Relaxed point defects in SnGe7Te8 (R3m)

Each is one defect in a periodic cell, named by the atoms that it adds and removes. Nearby atoms may have rearranged, and its site needn't be the most stable one. Unless it was free, the lattice is the bulk crystal's, which may come from another functional.

One interstitial Li atom (Ge28LiSn4Te32, charge +1), relaxed in r2SCAN+rVV10:
65
Lattice="-8.4153 -4.8586 7.2788 0 9.7171 7.2788 -8.4153 4.8586 -7.2788" pbc="T T T"
Te -8.418 7.199 -5.213
Te -8.424 4.618 -1.858
Te -10.615 1.132 -1.676
Te -6.23 1.123 -1.672
Te -12.694 4.66 -1.707
Te -4.148 4.659 -1.695
Te -10.462 8.356 -1.723
Te -6.378 8.362 -1.726
Te -8.418 11.94 -1.628
Ge -10.642 3.615 -0.284
Ge -6.186 3.616 -0.262
Ge -12.657 0.181 -0.052
Ge -4.177 0.175 -0.054
Ge -8.415 7.511 -0.131
Sn -12.611 7.336 0.038
Sn -4.224 7.344 0.042
Sn -8.42 0.159 0.07
Li -8.414 4.883 0.866
Te -8.416 9.495 1.939
Te -12.605 2.319 1.976
Te -4.235 2.311 1.972
Te -14.746 5.889 2.025
Te -2.093 5.894 2.026
Te -10.548 13.168 1.979
Te -6.288 13.171 1.981
Te -8.422 2.377 2.145
Te -12.64 9.61 2.082
Te -4.199 9.615 2.086
Te -10.557 5.975 2.2
Te -6.273 5.961 2.198
Ge -10.521 8.586 3.543
Ge -8.414 12.213 3.49
Ge -12.6 -2.342 3.58
Ge -8.415 -2.257 3.622
Ge -4.225 -2.346 3.571
Ge -14.723 1.372 3.57
Ge -10.541 1.428 3.628
Ge -6.291 1.427 3.624
Ge -2.101 1.373 3.578
Ge -6.303 8.591 3.551
Ge -12.683 5.024 3.692
Ge -4.142 5.016 3.693
Ge -8.407 5.057 3.851
Te -8.421 -0.138 5.641
Te -10.467 3.532 5.617
Te -6.378 3.534 5.614
Te -14.677 10.821 5.564
Te -2.167 10.823 5.566
Te -12.622 7.168 5.674
Te -8.418 7.17 5.737
Te -4.215 7.164 5.674
Ge -6.342 -1.06 7.249
Sn -8.418 -4.781 7.286
Ge -10.487 -1.059 7.253
Ge -8.416 2.614 7.259
Ge -14.714 6.23 7.253
Ge -10.53 6.243 7.301
Ge -6.299 6.243 7.302
Ge -2.113 6.229 7.257
Te -8.421 4.705 9.299
Te -10.524 8.34 9.3
Te -6.314 8.342 9.298
Ge -8.412 0.112 10.896
Ge -10.506 3.811 10.922
Ge -6.324 3.81 10.921

One interstitial Li atom (Ge28LiSn4Te32, charge -1), relaxed in r2SCAN+rVV10:
65
Lattice="-8.4153 -4.8586 7.2788 0 9.7171 7.2788 -8.4153 4.8586 -7.2788" pbc="T T T"
Te -8.416 7.177 -5.209
Ge -8.439 2.568 -3.714
Te -4.207 4.661 -1.656
Te -10.48 8.363 -1.745
Te -6.395 8.389 -1.733
Te -8.448 11.957 -1.659
Te -12.622 4.661 -1.617
Te -8.42 4.7 -1.647
Ge -12.633 0.163 -0.094
Ge -6.314 3.747 -0.077
Ge -8.426 7.409 -0.137
Sn -8.42 0.088 0.015
Ge -10.515 3.772 -0.048
Te -4.208 2.206 1.944
Te -12.626 2.286 2.015
Te -6.345 5.785 1.96
Te -2.063 5.788 1.952
Te -14.741 5.901 2.005
Te -10.511 5.908 2.013
Te -8.443 9.573 1.991
Te -4.212 9.709 1.997
Te -10.542 13.19 1.994
Te -6.317 13.194 2.005
Te -8.416 2.333 2.081
Te -12.623 9.626 2.094
Li -4.202 7.246 2.974
Ge -4.201 4.668 3.535
Ge -12.622 -2.28 3.618
Ge -8.389 -2.28 3.574
Ge -4.203 -2.322 3.599
Ge -6.313 1.319 3.568
Ge -2.101 1.305 3.565
Ge -14.726 1.368 3.607
Ge -10.522 1.382 3.616
Ge -12.628 4.999 3.56
Ge -8.432 4.971 3.616
Ge -10.527 8.658 3.617
Ge -6.427 8.749 3.626
Te -6.356 3.516 5.532
Te -6.261 10.802 5.515
Te -2.16 10.802 5.507
Te -8.412 -0.161 5.628
Te -10.442 3.534 5.552
Te -8.385 7.108 5.634
Te -14.677 10.818 5.572
Te -10.586 10.824 5.578
Te -12.626 7.147 5.664
Te -4.2 7.086 5.719
Ge -8.407 2.562 7.148
Ge -4.206 9.785 7.099
Ge -10.515 -1.108 7.206
Ge -6.316 -1.095 7.226
Sn -12.627 2.533 7.206
Ge -14.728 6.241 7.247
Ge -6.319 6.188 7.234
Ge -2.082 6.164 7.227
Sn -8.419 -4.784 7.286
Sn -4.211 2.499 7.28
Ge -10.522 6.248 7.254
Te -8.389 4.704 9.265
Te -10.512 8.338 9.288
Te -6.286 8.342 9.275
Ge -8.397 0.095 10.885
Ge -6.305 3.794 10.895
Ge -10.407 3.886 10.899

One interstitial Li atom (Ge28LiSn4Te32, atomic moments summing to 0.4 μB), relaxed in r2SCAN+rVV10:
65
Lattice="-8.4153 -4.8586 7.2788 0 9.7171 7.2788 -8.4153 4.8586 -7.2788" pbc="T T T"
Te -8.402 7.183 -5.198
Ge -8.429 2.567 -3.722
Te -8.421 4.693 -1.651
Te -10.466 8.388 -1.735
Te -6.381 8.382 -1.742
Te -12.625 4.652 -1.619
Te -4.212 4.666 -1.633
Te -8.435 11.956 -1.647
Ge -12.627 0.151 -0.111
Ge -6.319 3.744 -0.08
Ge -8.407 7.405 -0.145
Sn -8.434 0.09 0.006
Ge -10.511 3.783 -0.033
Te -4.211 2.208 1.993
Te -12.624 2.262 1.982
Te -6.358 5.784 1.962
Te -2.052 5.785 1.961
Te -14.735 5.888 1.992
Te -10.504 5.897 1.991
Te -8.441 9.565 1.991
Te -4.214 9.719 2.03
Te -10.54 13.207 2.005
Te -6.314 13.187 1.993
Te -8.433 2.331 2.085
Te -12.622 9.622 2.093
Li -4.207 7.239 3.026
Ge -4.196 4.623 3.436
Ge -12.616 4.992 3.549
Ge -12.621 -2.275 3.611
Ge -8.401 -2.289 3.554
Ge -4.205 -2.313 3.607
Ge -6.342 1.34 3.602
Ge -2.074 1.334 3.601
Ge -14.708 1.356 3.595
Ge -10.537 1.362 3.6
Ge -8.436 4.96 3.618
Ge -10.523 8.66 3.626
Ge -6.419 8.755 3.623
Te -10.461 3.523 5.536
Te -6.364 3.535 5.543
Te -14.674 10.814 5.546
Te -6.271 10.801 5.512
Te -2.154 10.811 5.508
Te -8.415 -0.169 5.628
Te -12.626 7.127 5.639
Te -8.404 7.099 5.641
Te -10.586 10.822 5.55
Te -4.206 7.145 5.763
Ge -4.207 9.746 7.049
Ge -8.42 2.554 7.127
Ge -10.516 -1.109 7.202
Ge -6.32 -1.083 7.245
Sn -12.625 2.526 7.22
Ge -14.717 6.227 7.24
Ge -10.531 6.228 7.242
Sn -8.405 -4.772 7.284
Sn -4.205 2.51 7.28
Ge -6.338 6.222 7.265
Ge -2.074 6.21 7.264
Te -8.396 4.7 9.268
Te -10.522 8.325 9.276
Te -6.287 8.355 9.28
Ge -8.378 0.093 10.897
Ge -6.306 3.8 10.904
Ge -10.418 3.899 10.904
